Relaxed point defects in Ba2Cs2Zn3P4 (P-3m1)

Each is one defect in a periodic cell, named by the atoms that it adds and removes. Nearby atoms may have rearranged, and its site needn't be the most stable one. Unless it was free, the lattice is the bulk crystal's, which may come from another functional.

P in place of one Cs atom (Ba12Cs11P25Zn18, charge -4), loosely relaxed in r2SCAN:
66
Lattice="0 0 10.1856 12.826 7.4051 0 0 14.8102 0" pbc="T T T"
Ba 2.21 3.673 0.002
Ba 4.238 7.378 0.03
Ba 8.518 14.777 0.033
Ba 4.285 14.867 0.021
Ba 10.621 10.964 0.122
Ba 1.972 11.128 0.135
Ba 6.27 11.129 0.059
Ba 12.778 14.651 0.063
Ba 6.479 18.542 0.141
P 10.685 20.973 1.888
P 0.084 2.503 1.971
P 2.204 13.649 2.038
P 4.133 9.783 2.242
P 8.61 17.218 2.24
Zn 1.91 1.12 2.331
P 2.195 6.08 2.318
P 6.396 6.236 2.258
P 8.304 9.95 2.29
P 10.544 13.49 2.262
P 6.378 13.654 2.324
P 12.782 16.998 2.269
P 4.359 17.323 2.326
Zn 4.321 5.052 2.417
Zn 2.141 8.45 2.371
Zn 6.233 8.614 2.359
Zn 8.408 12.423 2.399
Zn 10.591 15.889 2.355
Zn 6.541 16.016 2.41
Zn 11.448 8.231 2.755
Zn 0.024 13.398 2.841
P 12.537 7.396 4.725
Cs 10.784 10.846 5.026
Cs 1.963 11.313 4.983
Cs 10.729 18.77 5.038
Cs 1.953 3.45 5.053
Cs 8.754 7.323 5.084
Cs 4.255 7.43 5.106
Cs 3.985 14.79 5.06
Cs 8.563 14.792 5.108
Cs 12.776 14.761 5.131
Cs 6.371 11.075 5.153
Cs 6.232 18.401 5.237
Zn 12.043 6.973 6.917
Zn 2.204 6.261 7.838
Zn 6.522 13.589 7.841
Zn 10.533 13.571 7.849
Zn 0.103 2.4 7.874
P 0.002 4.949 7.91
P 4.179 4.983 7.917
Zn 6.235 6.162 7.854
Zn 4.193 9.728 7.854
P 4.294 12.325 7.919
P 0.19 12.442 7.899
Zn 2.15 13.681 7.855
P 6.407 15.938 7.938
Zn 8.464 17.116 7.853
P 8.328 19.612 7.937
P 2.09 8.642 7.994
P 6.317 8.587 7.966
P 10.86 8.752 7.966
P 8.529 12.307 7.981
P 10.604 15.981 7.966
P 2.22 16.077 8.082
Ba 8.664 7.449 10.046
Ba 10.801 18.579 10.029
Ba 12.769 22.16 10.054

P in place of one Ba atom (Ba11Cs12P25Zn18, charge +1), relaxed in r2SCAN:
66
Lattice="0 0 10.1856 12.826 7.4051 0 0 14.8102 0" pbc="T T T"
Ba 2.098 3.795 0.005
Ba 6.458 3.782 0.028
Ba 4.279 7.439 0.021
Ba 12.789 14.734 0.014
Ba 8.529 14.787 0.024
Ba 10.591 18.505 0.011
Ba 8.705 7.494 0.329
Ba 10.692 10.931 0.336
P 1.831 13.751 1.349
Zn 12.062 7.847 1.778
Zn 2.173 1.275 2.187
P 4.343 2.51 2.25
P 6.345 6.306 2.219
P 10.546 13.569 2.221
P 8.549 17.271 2.248
Zn 12.809 19.698 2.189
Zn 4.272 5.134 2.342
P 2.143 6.178 2.26
Zn 6.165 8.75 2.347
P 4.11 9.906 2.26
P 8.239 10.06 2.251
P 6.309 13.704 2.276
Zn 10.525 15.95 2.34
P 12.824 17.2 2.251
P 0.202 2.405 2.41
Zn 2.203 8.537 2.369
Zn 8.337 12.505 2.356
Zn 6.534 16.04 2.367
P 10.846 20.838 2.41
Cs 8.602 7.491 4.944
Cs 10.632 11.017 4.954
Cs 2.08 11.087 5.049
Cs 2.099 3.781 5.068
Cs 6.433 3.802 5.1
Cs 4.351 7.385 5.07
Cs 12.752 14.738 5.097
Cs 8.621 14.782 5.069
Cs 4.269 14.871 5.056
Cs 10.591 18.507 5.065
Cs 0.003 0.001 5.221
Cs 6.447 11.088 5.182
Zn 2.325 6.272 7.808
P 2.124 8.612 7.817
P 10.523 8.731 7.842
Zn 4.272 9.606 7.777
P 4.254 12.341 7.803
Zn 6.659 13.731 7.773
P 6.432 16.074 7.835
Zn 8.563 17.081 7.824
Zn 6.348 6.283 7.885
Zn 2.223 13.527 7.902
Zn 10.56 13.576 7.88
P 4.283 4.977 7.989
P 8.556 5.012 7.951
Zn 10.636 6.432 7.958
P 6.403 8.638 8.005
Zn 12.571 9.781 7.966
P 12.747 12.285 7.954
P 8.545 12.358 7.983
P 10.669 16.016 8.003
P 1.718 1.007 8.55
P 12.804 20.233 8.536
P 0.454 14.547 9.888
Ba 2.111 10.943 10.101
Ba 6.325 11.165 10.11
Ba 4.408 14.903 10.109

P in place of one Ba atom (Ba11Cs12P25Zn18, charge +3), relaxed in r2SCAN:
66
Lattice="0 0 10.1856 12.826 7.4051 0 0 14.8102 0" pbc="T T T"
Ba 6.494 3.799 0.028
Ba 12.762 14.73 0.037
Ba 8.508 14.793 0.004
Ba 2.094 3.836 0.059
Ba 4.275 7.406 0.088
Ba 8.491 7.641 0.077
Ba 10.634 11.017 0.348
P 11.339 21.212 0.999
P 1.857 13.683 1.465
Zn 11.999 8.235 2.086
Zn 0.056 12.175 2.076
Zn 2.133 1.318 2.206
P 6.377 6.314 2.233
P 10.524 13.595 2.222
P 6.313 13.75 2.236
P 4.334 2.528 2.256
P 2.145 6.191 2.26
P 4.115 9.913 2.282
P 8.241 10.057 2.268
Zn 8.314 12.503 2.345
P 12.774 17.236 2.271
P 8.593 17.342 2.253
Zn 4.29 5.1 2.361
Zn 2.21 8.554 2.387
Zn 6.174 8.753 2.391
Zn 10.479 15.956 2.359
Zn 6.575 16.088 2.352
P 0.261 2.601 2.674
Cs 4.296 7.306 5.023
Cs 10.545 11.073 5.049
Cs 12.75 14.604 5.039
Cs 4.302 14.854 4.975
Cs 6.497 3.811 5.068
Cs 8.53 7.592 5.083
Cs 2.12 11.067 5.109
Cs 6.343 11.149 5.149
Cs 8.555 14.723 5.071
Cs 2.278 3.754 5.233
Cs 10.721 18.455 5.187
Cs 0.082 14.832 5.395
Zn 4.231 9.322 7.719
Zn 2.317 6.248 7.844
Zn 6.286 6.236 7.849
P 2.057 8.57 7.825
P 4.299 12.508 7.808
Zn 6.584 13.728 7.784
P 6.399 16.085 7.822
Zn 8.517 17.025 7.776
P 8.564 4.994 7.927
P 6.375 8.601 7.913
P 10.549 8.697 7.859
Zn 10.523 13.536 7.863
P 10.634 15.951 7.904
P 4.269 4.947 8.038
P 8.498 12.346 8.029
P 12.742 12.27 7.999
Zn 2.292 13.621 7.966
Zn 10.626 6.395 8.06
Zn 12.518 9.833 8.075
P 0.103 12.666 8.427
P 1.455 0.942 8.943
Ba 2.272 10.9 10.04
P 0.428 14.111 10.027
Ba 10.627 18.33 10.024
Ba 6.266 11.188 10.106
Ba 4.434 14.986 10.125

P in place of one Ba atom (Ba11Cs12P25Zn18, charge -1), loosely relaxed in r2SCAN:
66
Lattice="0 0 10.1856 12.826 7.4051 0 0 14.8102 0" pbc="T T T"
Ba 6.301 3.654 0.007
Ba 6.514 11.05 0.019
Ba 12.821 14.908 0.027
P 0.085 13.807 0.795
P 11.021 21.152 2.003
P 2.173 6.208 2.236
P 4.297 9.882 2.227
P 1.878 13.704 2.168
P 8.533 17.303 2.219
Zn 1.939 1.294 2.322
P 4.226 2.46 2.267
P -0.001 2.58 2.27
Zn 4.258 5.095 2.35
P 6.409 6.183 2.272
Zn 2.337 8.571 2.348
Zn 10.849 8.738 2.268
P 0.001 9.77 2.343
P 8.61 9.872 2.274
Zn 8.56 12.513 2.35
P 6.417 13.593 2.253
P 10.645 13.616 2.253
Zn 6.529 15.965 2.34
Zn 6.281 8.541 2.356
Zn 10.469 15.98 2.355
Zn 12.822 19.481 2.401
Cs 12.763 7.445 4.876
Cs 6.261 3.629 5.128
Cs 4.267 7.416 5.129
Cs 6.556 11.042 5.136
Cs 2.295 11.127 5.138
Cs 4.213 14.729 5.139
Cs 8.517 14.83 5.127
Cs 12.822 14.864 5.099
Cs 10.544 18.544 5.148
Cs 2.027 3.734 5.184
Cs 8.614 7.338 5.191
Cs 10.81 11.148 5.18
P 0.014 12.258 7.557
Zn 6.232 6.139 7.86
Zn 2.188 6.365 7.857
P 10.655 8.654 7.918
Zn 4.39 9.759 7.869
Zn 6.58 13.549 7.865
Zn 10.632 13.766 7.857
Zn 1.505 13.911 7.92
P 2.215 16.047 7.87
Zn 8.412 17.157 7.864
P 8.317 4.815 7.957
P 4.146 5.002 7.963
P 6.437 8.523 7.958
P 2.23 8.735 7.984
P 4.482 12.23 7.966
P 8.665 12.401 7.959
P 12.821 12.627 7.964
P 6.371 15.924 7.979
P 10.575 16.136 7.959
Zn 11.431 21.362 7.978
Zn 0.026 1.589 8.082
Ba 10.752 18.631 10.021
Ba 2.013 3.707 10.119
Ba 8.609 7.327 10.122
Ba 10.809 11.136 10.115
Ba 2.088 11.235 10.065
Ba 4.191 14.733 10.14
Ba 4.283 7.416 10.173
Ba 8.539 14.822 10.171

P in place of one Ba atom (Ba11Cs12P25Zn18, charge -3), loosely relaxed in r2SCAN:
66
Lattice="0 0 10.1856 12.826 7.4051 0 0 14.8102 0" pbc="T T T"
Ba 8.505 7.378 0.008
Ba 0.206 14.804 0.024
Ba 2.415 11.457 0.224
P 5.476 14.238 0.52
P 10.679 6.202 2.141
Zn 6.27 15.958 2.115
P 0 2.426 2.191
P 2.137 6.229 2.176
P 6.357 6.208 2.236
P 8.42 17.198 2.169
Zn 2.227 8.614 2.308
Zn 10.825 8.565 2.271
P 4.281 9.86 2.295
P 8.583 9.874 2.275
Zn 8.64 12.41 2.27
P 10.695 13.582 2.266
Zn 10.391 15.921 2.341
P 12.811 17.328 2.251
P 4.189 2.564 2.387
Zn 4.241 5.092 2.352
Zn 6.27 8.58 2.356
P 6.465 13.461 2.365
Zn 2.083 15.984 2.404
Zn 12.761 19.91 2.415
P 2.003 13.601 2.562
Cs 6.505 18.541 4.929
Cs 8.408 14.651 5.046
Cs 4.219 7.432 5.09
Cs 8.571 7.391 5.081
Cs 12.701 7.431 5.105
Cs 2.047 11.052 5.129
Cs 10.781 11.128 5.052
Cs 4.324 14.81 5.078
Cs 12.81 14.828 5.066
Cs 10.707 18.502 5.117
Cs 2.187 3.737 5.154
Cs 6.546 11.114 5.235
P 6.498 16.133 7.581
P 4.205 12.277 7.706
Zn 8.578 17.09 7.708
P 2.086 1.258 7.786
Zn 6.287 6.242 7.825
Zn 12.813 9.68 7.8
Zn 4.215 9.771 7.815
Zn 2.113 13.672 7.796
Zn 10.509 13.685 7.826
P 4.234 5.018 7.922
P 8.518 4.957 7.909
Zn 2.234 6.306 7.859
Zn 10.872 6.278 7.909
P 6.345 8.639 7.932
P 12.82 12.368 7.916
P 10.681 16.04 7.878
P 10.696 8.624 8.018
P 2.119 8.665 8.015
P 0.022 12.399 8.015
P 8.521 12.434 8.012
Zn 6.285 13.796 8.125
Ba 6.168 18.202 9.943
Ba 2.16 3.624 10.147
Ba 10.687 11.106 10.099
Ba 4.28 7.439 10.181
Ba 6.367 11.228 10.171
Ba 8.461 14.835 10.156
Ba 12.78 14.879 10.172
Ba 10.654 18.501 10.169

P in place of one Ba atom (Ba11Cs12P25Zn18, charge -2, atomic moments summing to 0.5 μB), loosely relaxed in r2SCAN:
66
Lattice="0 0 10.1856 12.826 7.4051 0 0 14.8102 0" pbc="T T T"
Ba 8.516 7.366 0.006
Ba 0.202 14.806 0.018
Ba 2.353 11.389 0.192
P 5.528 14.227 0.541
Zn 6.235 16.024 2.143
P 0.013 2.437 2.181
P 2.12 6.233 2.188
P 6.35 6.197 2.218
P 10.684 6.199 2.165
P 10.595 13.573 2.243
P 8.408 17.186 2.188
Zn 2.241 8.614 2.334
Zn 6.263 8.572 2.349
Zn 10.855 8.555 2.273
P 8.574 9.848 2.262
P 4.296 9.878 2.285
Zn 8.6 12.31 2.276
P 6.461 13.487 2.338
Zn 10.398 15.935 2.344
P 12.803 17.316 2.26
P 4.174 2.579 2.388
Zn 4.225 5.111 2.359
Zn 2.085 15.973 2.39
Zn 12.773 19.915 2.411
P 2.039 13.593 2.513
Cs 6.504 18.56 4.949
Cs 10.801 11.119 5.048
Cs 2.175 3.737 5.146
Cs 4.223 7.435 5.089
Cs 8.57 7.397 5.083
Cs 12.732 7.413 5.1
Cs 2.05 11.068 5.128
Cs 8.399 14.679 5.076
Cs 12.804 14.833 5.07
Cs 4.298 14.854 5.13
Cs 10.714 18.506 5.127
Cs 6.546 11.099 5.257
P 4.204 12.286 7.74
P 6.486 16.139 7.66
Zn 8.574 17.121 7.722
P 2.093 1.257 7.791
Zn 6.288 6.243 7.821
Zn 2.221 6.302 7.849
Zn 12.815 9.66 7.794
Zn 4.214 9.769 7.816
Zn 2.101 13.676 7.795
Zn 10.525 13.679 7.816
P 4.232 5.028 7.912
P 8.53 4.956 7.909
Zn 10.877 6.279 7.892
P 6.346 8.632 7.931
P 12.809 12.376 7.915
P 10.677 16.047 7.89
P 10.693 8.623 8.003
P 2.116 8.666 8.008
P 0.021 12.392 8.02
P 8.526 12.435 8.007
Zn 6.29 13.786 8.11
Ba 6.178 18.298 9.967
Ba 2.176 3.612 10.118
Ba 10.711 11.087 10.092
Ba 6.4 11.162 10.102
Ba 8.514 14.85 10.12
Ba 4.267 7.437 10.178
Ba 12.798 14.878 10.174
Ba 10.66 18.516 10.174

Cs in place of one P atom (Ba12Cs13P23Zn18, charge +4), relaxed in r2SCAN:
66
Lattice="0 0 10.1856 12.826 7.4051 0 0 14.8102 0" pbc="T T T"
Ba 8.541 7.268 0.024
Ba 2.243 11.179 0.036
Ba 8.568 14.796 0.047
P 2.091 6.179 2.143
P 12.786 9.9 2.136
P 6.333 6.123 2.236
P 4.28 9.82 2.209
P 2.131 13.666 2.234
P 10.726 20.99 2.209
Zn 2.008 1.227 2.329
P 4.262 2.474 2.264
Zn 4.213 5.034 2.335
Zn 2.317 8.504 2.335
Zn 6.219 8.497 2.349
Zn 10.888 8.533 2.337
P 8.508 9.745 2.263
P 0.079 9.959 2.26
P 6.484 13.597 2.317
P 8.556 17.185 2.321
Zn 8.006 11.972 2.403
Zn 0.014 12.583 2.351
Zn 6.461 16.006 2.403
Zn 10.727 16.694 2.403
Cs 11.745 12.952 3.033
Cs 8.494 7.125 4.948
Cs 2.336 11.285 4.948
Cs 4.263 7.364 5.046
Cs 0.028 0.04 5.051
Cs 2.127 3.705 5.154
Cs 6.239 11.06 5.172
Cs 8.559 14.793 5.156
Cs 4.268 14.915 5.167
Cs 6.322 18.458 5.162
Cs 10.654 18.669 5.179
Cs 0.099 8.124 5.541
Cs 10.075 10.645 5.539
Zn 0.006 2.192 7.778
Zn 6.312 6.239 7.782
Zn 2.424 6.314 7.778
Zn 4.348 9.713 7.785
Zn 2.021 13.631 7.782
Zn 10.574 13.628 7.843
Zn 10.877 21.003 7.781
P 4.303 4.958 7.909
P 6.451 8.597 7.882
P 0.054 12.325 7.878
P 4.285 12.367 7.907
P 12.717 12.381 7.859
Zn 6.495 13.667 7.861
P 2.117 16.012 7.915
Zn 8.509 17.164 7.858
P 8.527 19.711 7.908
P 10.721 8.494 7.956
P 2.281 8.677 7.957
P 8.508 12.434 8.024
P 10.579 16.017 8.02
P 6.461 16.012 8.067
Ba 0.139 7.647 9.863
Ba 10.526 10.846 9.874
Ba 2.101 3.72 10.04
Ba 6.379 11.01 9.985
Ba 10.758 18.577 9.978
Ba 6.371 3.7 10.147
Ba 4.249 14.845 10.138
Ba 4.327 7.378 10.167
Ba 0.043 14.78 10.159

Cs in place of one Ba atom (Ba11Cs13P24Zn18, charge -1), relaxed in r2SCAN:
66
Lattice="0 0 10.1856 12.826 7.4051 0 0 14.8102 0" pbc="T T T"
Ba 8.541 7.402 -0.001
Ba 10.692 11.11 0.003
Ba 2.163 11.167 0.019
Ba 6.385 11.172 0.017
Ba 0.091 14.812 0.003
Ba 8.467 14.817 0
P 2.165 6.187 2.222
P 6.383 6.185 2.227
P 10.683 6.195 2.182
P 12.822 9.844 2.217
P 4.276 9.85 2.221
P 10.694 13.602 2.185
P 8.556 17.249 2.217
Zn 2.266 8.564 2.335
Zn 6.274 8.557 2.34
Zn 10.813 8.562 2.313
P 0 9.881 2.265
P 8.56 9.879 2.259
Zn 10.553 15.964 2.319
P 4.273 2.528 2.379
Zn 4.273 5.077 2.37
Zn 8.591 12.52 2.384
P 2.048 13.565 2.399
P 6.505 13.571 2.4
Zn 2.002 15.961 2.426
Zn 6.539 15.967 2.419
Zn 12.783 19.919 2.388
Cs 2.13 3.731 5.109
Cs 6.416 3.731 5.105
Cs 0 7.407 5.092
Cs 4.277 7.409 5.091
Cs 8.546 7.405 5.091
Cs 12.72 7.411 5.089
Cs 2.121 11.079 5.077
Cs 6.417 11.08 5.074
Cs 10.686 11.107 5.092
Cs 4.274 14.805 5.094
Cs 8.673 14.815 5.085
Cs 10.684 18.518 5.089
P 2.048 1.243 7.788
Zn 6.287 6.248 7.85
Zn 2.274 6.252 7.842
Zn 4.274 9.736 7.813
Zn 12.785 9.699 7.798
P 4.275 12.273 7.803
Zn 2.013 13.655 7.76
Zn 6.586 13.681 7.751
P 6.506 16.063 7.778
Zn 8.596 17.114 7.793
Zn 10.834 6.263 7.858
P 12.814 12.338 7.924
Zn 10.567 13.654 7.871
P 8.548 19.743 7.919
P 4.274 4.963 7.961
P 2.163 8.621 7.953
P 6.385 8.627 7.966
P 10.683 8.619 7.997
P 8.561 12.372 7.967
P 10.692 16.023 8.005
P 12.821 19.78 7.965
Ba 2.163 3.645 10.165
Ba 0.011 7.407 10.184
Ba 4.274 7.405 10.183
Cs 4.281 14.808 10.179
Ba 6.378 18.451 10.166
Ba 10.684 18.519 10.184

Ba in place of one P atom (Ba13Cs12P23Zn18, charge +1), loosely relaxed in r2SCAN:
66
Lattice="0 0 10.1856 12.826 7.4051 0 0 14.8102 0" pbc="T T T"
Ba 6.366 11.076 0.003
Ba 4.226 14.759 0.003
Ba 6.461 18.473 0.01
Ba 10.64 18.536 0.046
Ba 4.426 7.35 0.052
Ba 2.131 11.095 0.112
Ba 8.457 14.79 0.144
Ba 0.018 7.466 0.492
P 0.007 2.478 2.205
P 2.286 6.13 2.246
P 6.467 6.149 2.226
P 6.381 13.557 2.219
P 8.453 17.249 2.238
P 10.688 6.216 2.257
Zn 2.596 8.454 2.33
Zn 6.418 8.558 2.335
Zn 10.86 8.571 2.337
P 4.398 9.844 2.263
P 8.57 9.875 2.259
P 2.088 13.584 2.282
P 10.566 13.591 2.282
Zn 6.398 15.973 2.32
P 4.274 17.26 2.259
P 12.728 17.391 2.264
Zn 1.939 1.131 2.358
Zn 4.386 5.002 2.359
Zn 8.476 12.402 2.363
Zn 10.391 16.009 2.381
Zn 12.782 19.964 2.382
Cs 0.028 7.506 4.482
Cs 4.573 7.438 4.947
Cs 8.285 14.856 4.934
Cs 6.291 11.122 5.05
Cs 2.198 3.613 5.056
Cs 8.603 7.381 5.106
Cs 12.824 7.412 5.142
Cs 10.551 10.97 5.097
Cs 2.103 11.064 5.081
Cs 4.207 14.802 5.126
Cs 6.496 18.484 5.052
Cs 10.666 18.555 5.083
Ba 0.004 6.158 7.554
Zn 3.116 6.559 7.592
Zn 9.697 13.976 7.713
Zn 6.417 6.197 7.842
P 8.377 12.234 7.849
Zn 6.44 13.607 7.833
Zn 8.527 17.108 7.821
Zn 10.842 20.971 7.843
Zn 0.003 2.301 7.875
P 4.463 4.846 7.852
Zn 4.272 9.721 7.851
P 4.214 12.27 7.92
Zn 1.99 13.553 7.855
P 10.677 15.977 7.862
P 8.565 19.676 7.901
P 2.143 8.543 7.96
P 10.725 8.512 7.952
P 6.371 8.602 7.956
P 2.099 15.917 7.969
P 6.443 15.975 7.974
P 12.825 19.666 7.995
Ba 2.247 3.605 10.113
Ba 10.631 11.056 10.133
Ba 8.597 7.39 10.161
Ba 12.821 22.187 10.166

Ba in place of one P atom (Ba13Cs12P23Zn18, charge +3), relaxed in r2SCAN:
66
Lattice="0 0 10.1856 12.826 7.4051 0 0 14.8102 0" pbc="T T T"
Ba 8.512 7.316 0.011
Ba 2.187 11.185 0.02
Ba 8.606 14.785 0.063
P 2.057 6.196 2.12
P 12.751 9.928 2.109
P 4.214 2.507 2.218
P 6.283 6.128 2.237
P 10.709 6.236 2.216
P 4.229 9.804 2.212
P 8.509 9.806 2.233
P 0.026 9.943 2.234
P 2.087 13.721 2.243
Zn 2.013 1.295 2.307
Zn 4.174 5.009 2.316
Zn 6.229 8.526 2.346
Zn 2.179 8.577 2.324
Zn 10.75 8.618 2.32
P 6.501 13.577 2.253
Zn 6.559 15.951 2.349
P 8.586 17.201 2.263
Zn 8.493 12.272 2.359
Zn 10.724 16.201 2.366
Zn 12.822 20.005 2.351
Ba 12.292 12.633 3.43
Cs 8.447 7.137 4.928
Cs 2.299 11.324 4.934
Cs 4.221 7.416 5.026
Cs 12.788 7.48 5.035
Cs 6.182 11.182 4.983
Cs 10.538 18.666 5.014
Cs 4.294 14.848 5.091
Cs 8.557 14.798 5.094
Cs 6.396 18.472 5.091
Cs 2.446 3.528 5.357
Cs 0.054 8.351 5.615
Cs 9.849 10.576 5.618
P 12.701 12.395 7.605
Zn 2.408 6.37 7.742
Zn 12.777 9.567 7.737
Zn 6.323 6.29 7.781
Zn 4.367 9.798 7.793
Zn 1.983 13.611 7.781
Zn 6.49 13.705 7.847
Zn 10.53 13.665 7.764
Zn 8.479 17.152 7.843
Zn 10.813 20.954 7.789
P 8.518 4.918 7.903
P 4.306 5.02 7.914
P 6.451 8.658 7.872
P 0.003 12.306 7.865
P 4.272 12.373 7.902
P 2.078 15.989 7.924
P 10.692 8.477 7.99
P 2.285 8.712 7.993
P 8.474 12.457 8.011
P 6.406 16.046 7.989
P 10.554 16.052 8.008
Ba 2.103 3.72 9.949
Ba 0.06 7.597 9.879
Ba 10.535 10.948 9.887
Ba 6.369 3.688 10.148
Ba 6.38 11.097 10.132
Ba 10.682 18.554 10.124
Ba 4.311 7.421 10.168
Ba 4.262 14.827 10.17
Ba 12.824 22.189 10.16

Ba in place of one P atom (Ba13Cs12P23Zn18, charge +5), relaxed in r2SCAN:
66
Lattice="0 0 10.1856 12.826 7.4051 0 0 14.8102 0" pbc="T T T"
Ba 4.277 7.42 0.016
Ba 12.815 7.415 0.007
Ba 8.556 14.814 0.03
Ba 8.516 7.251 0.072
Ba 2.244 11.228 0.09
P 6.299 6.136 2.217
P 2.082 6.179 2.206
P 10.717 6.232 2.236
P 4.224 9.805 2.241
P 12.784 9.91 2.221
P 2.122 13.699 2.214
Zn 2.049 1.261 2.342
P 4.247 2.487 2.27
Zn 4.205 4.993 2.34
Zn 6.19 8.512 2.347
P 8.517 9.781 2.277
P 0.06 9.935 2.272
Ba 12.04 12.78 2.336
P 6.508 13.602 2.315
P 8.562 17.177 2.319
Zn 2.206 8.539 2.364
Zn 10.809 8.603 2.361
Zn 8.111 12.04 2.404
Zn 0.001 12.619 2.359
Zn 6.461 16.011 2.4
Zn 10.722 16.598 2.41
Cs 8.49 7.195 4.995
Cs 4.341 7.393 5.029
Cs 2.264 11.264 4.996
Cs 0.04 14.789 5.048
Cs 6.365 3.686 5.139
Cs 4.263 14.88 5.148
Cs 6.278 11.067 5.172
Cs 8.536 14.818 5.157
Cs 10.704 18.633 5.195
Cs 2.158 3.697 5.262
Cs 0.04 7.851 5.447
Cs 10.257 10.813 5.454
Zn 2.581 6.449 7.747
Zn 6.351 6.283 7.826
P 10.69 8.41 7.776
P 2.335 8.757 7.771
Zn 12.792 9.438 7.76
Zn 4.402 9.797 7.794
Zn 2.004 13.59 7.822
Zn 6.444 13.706 7.847
Zn 8.465 17.197 7.846
Zn 10.837 20.92 7.79
P 4.342 5 7.903
P 4.27 12.382 7.922
Zn 10.51 13.667 7.898
P 2.099 15.976 7.904
P 8.525 19.722 7.922
P 6.47 8.638 8.02
P 0.037 12.3 8.017
P 8.433 12.48 7.957
P 10.519 16.062 7.954
P 12.6 12.428 8.128
P 6.42 16.047 8.075
Ba 0.147 7.89 9.637
Ba 10.289 10.715 9.64
Ba 2.129 3.714 9.902
Ba 6.322 11.091 10.076
Ba 4.234 14.866 10.129
Ba 10.68 18.593 10.067
Ba 6.368 3.713 10.151

Ba in place of one P atom (Ba13Cs12P23Zn18, charge -1), loosely relaxed in r2SCAN:
66
Lattice="0 0 10.1856 12.826 7.4051 0 0 14.8102 0" pbc="T T T"
Ba 8.574 7.417 0.009
Ba 6.434 11.121 0.009
Ba 4.307 14.805 0.009
Ba 10.698 18.548 0.012
Ba 0.065 14.822 0.079
Ba 8.595 14.855 0.076
Ba 10.695 11.101 0.349
P 2.141 6.175 2.203
P 2.152 13.581 2.249
P 6.418 13.641 2.186
P 8.56 17.291 2.238
P 10.752 20.95 2.194
P 4.299 2.481 2.267
Zn 4.267 5.131 2.327
P 6.385 6.19 2.265
Zn 2.303 8.539 2.324
Zn 10.875 8.466 2.342
P 4.282 9.841 2.268
P 8.494 9.839 2.253
P 0.026 9.885 2.274
Zn 0.048 12.429 2.312
Zn 8.49 12.581 2.337
Zn 6.506 16.044 2.291
P 0.043 2.403 2.373
Zn 6.236 8.537 2.362
P 10.652 13.644 2.359
Zn 2.061 15.954 2.405
Zn 10.568 16.026 2.399
Cs 10.433 10.959 4.728
Cs 0.021 14.601 4.997
Cs 4.332 14.743 5.048
Cs 8.357 14.939 4.972
Cs 2.343 3.669 5.101
Cs 6.422 3.729 5.114
Cs 8.526 7.358 5.064
Cs 0.073 7.572 5.078
Cs 2.163 11.097 5.124
Cs 6.37 11.1 5.068
Cs 10.668 18.591 5.052
Cs 4.241 7.387 5.15
Ba 11.991 11.901 7.522
Zn 0.137 1.607 7.702
Zn 9.956 14.151 7.652
Zn 6.368 6.288 7.849
P 10.746 8.641 7.849
Zn 6.537 13.676 7.813
P 10.649 16.241 7.841
Zn 10.846 21.044 7.812
P 4.387 5.031 7.947
P 8.584 4.98 7.922
Zn 2.272 6.251 7.907
Zn 4.36 9.772 7.85
P 4.333 12.35 7.922
P 8.572 12.391 7.855
Zn 2.082 13.564 7.858
P 2.283 15.902 7.85
Zn 8.517 17.232 7.854
P 2.278 8.695 7.952
P 6.466 8.667 7.955
P 0.02 12.379 7.984
P 6.459 16.043 7.981
Ba 2.245 3.657 10.127
Ba 0.015 7.531 10.128
Ba 6.438 3.747 10.175
Ba 4.294 7.415 10.151
Ba 2.197 11.113 10.183

Ba in place of one P atom (Ba13Cs12P23Zn18, charge +4, atomic moments summing to 0.3 μB), relaxed in r2SCAN:
66
Lattice="0 0 10.1856 12.826 7.4051 0 0 14.8102 0" pbc="T T T"
Ba 8.516 7.309 0.001
Ba 2.195 11.191 0.016
Ba 8.608 14.784 0.07
P 2.063 6.181 2.134
P 12.761 9.931 2.118
P 4.243 2.49 2.23
P 6.295 6.127 2.232
P 10.708 6.235 2.21
P 4.222 9.809 2.205
P 8.502 9.778 2.237
P 0.05 9.951 2.24
P 2.102 13.716 2.238
Zn 2.02 1.284 2.317
Zn 4.196 5.002 2.324
Zn 6.187 8.506 2.346
Zn 2.202 8.554 2.327
Zn 10.779 8.608 2.327
P 6.49 13.582 2.278
P 8.572 17.209 2.289
Zn 8.243 12.108 2.366
Zn 6.52 15.977 2.366
Zn 10.725 16.473 2.381
Zn 12.823 20.034 2.36
Ba 12.322 12.611 3.434
Cs 8.443 7.132 4.926
Cs 2.288 11.323 4.941
Cs 4.222 7.403 5.031
Cs 12.802 7.487 5.039
Cs 6.147 11.141 5.039
Cs 4.293 14.838 5.107
Cs 8.575 14.787 5.102
Cs 6.404 18.477 5.108
Cs 10.564 18.706 5.075
Cs 2.477 3.516 5.349
Cs 0.049 8.334 5.609
Cs 9.834 10.577 5.618
P 12.71 12.385 7.591
Zn 2.411 6.36 7.734
Zn 12.795 9.609 7.725
Zn 6.32 6.284 7.775
Zn 4.343 9.774 7.782
Zn 1.989 13.619 7.774
Zn 6.491 13.696 7.848
Zn 10.541 13.652 7.766
Zn 8.49 17.156 7.843
Zn 10.824 20.988 7.779
P 8.52 4.92 7.898
P 4.31 5.011 7.916
P 6.44 8.646 7.862
P 0.011 12.324 7.857
P 4.268 12.372 7.899
P 2.085 15.995 7.923
P 10.703 8.5 7.985
P 2.268 8.705 7.989
P 8.481 12.456 8.023
P 6.425 16.038 8.011
P 10.561 16.04 8.014
Ba 0.07 7.596 9.869
Ba 10.538 10.939 9.878
Ba 2.116 3.72 9.952
Ba 10.712 18.58 10.04
Ba 6.378 3.699 10.133
Ba 6.363 11.064 10.051
Ba 0.008 14.799 10.15
Ba 4.256 14.839 10.137
Ba 4.303 7.407 10.159
